Relaxed structures: BiAl0.75Lu0.25O3/KNb0.25Sb0.75O3 on BiAl0.75Lu0.25O3(001)

Each layer is strained to the substrate's lattice, and an alloy is one ordered cell. In a superlattice, the layers' middles were held while the interfaces relaxed.

A superlattice of the two layers (Al8Bi11K13Lu3Nb3O72Sb10), relaxed in r2SCAN:
120
Lattice="5.483 0 0 0 5.483 0 0.1023 0.1152 47.5326" pbc="T T T"
O 4.11 4.196 0.017
O 4.196 1.371 0.147
Bi 2.511 5.376 1.587
O 2.657 2.887 1.814
O 0.327 0.078 1.963
Bi 5.308 2.314 2.124
O 4.004 1.088 3.502
O 4.583 3.868 3.836
Al 5.461 5.48 3.945
Lu 2.709 2.797 3.952
O 0.948 1.604 4.109
O 1.552 4.545 4.315
Bi 5.427 3.1 5.861
O 5.085 5.39 5.945
Bi 2.619 0.188 6.019
O 3.201 2.743 6.042
O 1.266 1.521 7.477
O 1.586 4.335 7.502
Al 0.037 0.042 7.818
Al 2.779 2.783 7.818
O 3.971 1.232 8.133
O 4.291 4.045 8.158
O 2.341 2.826 9.608
Bi 2.898 5.389 9.627
O 0.483 0.184 9.707
Bi 0.076 2.478 9.786
O 4.001 1.049 11.313
O 4.622 3.943 11.511
Al 0.056 0.063 11.726
Lu 2.797 2.804 11.726
O 0.973 1.666 11.941
O 1.594 4.559 12.14
Bi 0.036 3.13 13.666
O 5.112 5.425 13.745
Bi 2.697 0.22 13.826
O 3.254 2.782 13.844
O 1.284 1.583 15.287
O 1.613 4.373 15.308
Al 0.066 0.084 15.6
Al 2.841 2.82 15.618
O 4 1.26 15.909
O 4.309 4.1 15.946
O 2.422 2.835 17.393
Bi 2.974 5.405 17.421
O 0.501 0.234 17.457
Bi 0.207 2.505 17.532
O 4.081 1.071 19.075
O 4.592 4.04 19.349
Al 0.137 0.104 19.401
Lu 2.926 2.777 19.502
O 1.025 1.706 19.583
O 1.531 4.44 19.721
Bi 0.368 3.24 21.196
K 2.864 0.178 21.526
O 2.713 2.867 21.645
O 5.498 5.518 21.564
Nb 0.052 0.166 23.541
O 1.338 4.147 23.532
O 1.511 1.423 23.579
O 4.248 1.585 23.551
Sb 2.81 2.88 23.608
O 4.095 4.318 23.589
O 0.074 0.128 25.566
K 2.81 0.126 25.578
K 0.07 2.878 25.57
O 2.804 2.865 25.573
Sb 0.08 0.123 27.537
O 4.18 1.487 27.544
O 1.462 4.242 27.549
O 4.198 4.224 27.546
O 1.443 1.506 27.551
Sb 2.821 2.864 27.558
O 0.089 0.119 29.52
K 2.833 0.119 29.525
K 0.09 2.861 29.525
O 2.833 2.861 29.529
Nb 0.102 0.115 31.511
O 1.478 1.486 31.511
O 4.215 1.491 31.512
Sb 2.844 2.857 31.511
O 1.473 4.222 31.511
O 4.209 4.227 31.512
O 0.103 0.115 33.52
K 2.844 0.115 33.52
K 0.102 2.857 33.52
O 2.843 2.857 33.519
Sb 0.102 0.115 35.517
O 1.446 1.514 35.517
O 4.186 1.459 35.516
Sb 2.844 2.857 35.517
O 4.241 4.199 35.516
O 1.502 4.254 35.517
O 0.102 0.115 37.513
K 2.844 0.115 37.513
K 0.102 2.857 37.513
O 2.844 2.857 37.515
Nb 0.108 0.115 39.519
O 1.482 1.487 39.506
O 4.218 1.492 39.515
Sb 2.847 2.857 39.495
O 1.477 4.223 39.5
O 4.213 4.228 39.509
O 0.123 0.107 41.517
K 2.85 0.116 41.498
K 0.109 2.857 41.5
O 2.835 2.87 41.482
O 4.195 1.466 43.441
Sb 2.859 2.857 43.443
Sb 0.111 0.119 43.523
O 1.462 1.52 43.489
O 1.515 4.248 43.521
O 4.251 4.195 43.476
K 2.853 0.114 45.441
O 2.912 2.821 45.446
O 5.555 0.151 45.473
K 0.135 2.86 45.498
Al 5.575 5.561 47.293
Sb 2.876 2.867 47.371
O 1.564 1.403 47.518
O 1.506 4.302 47.462
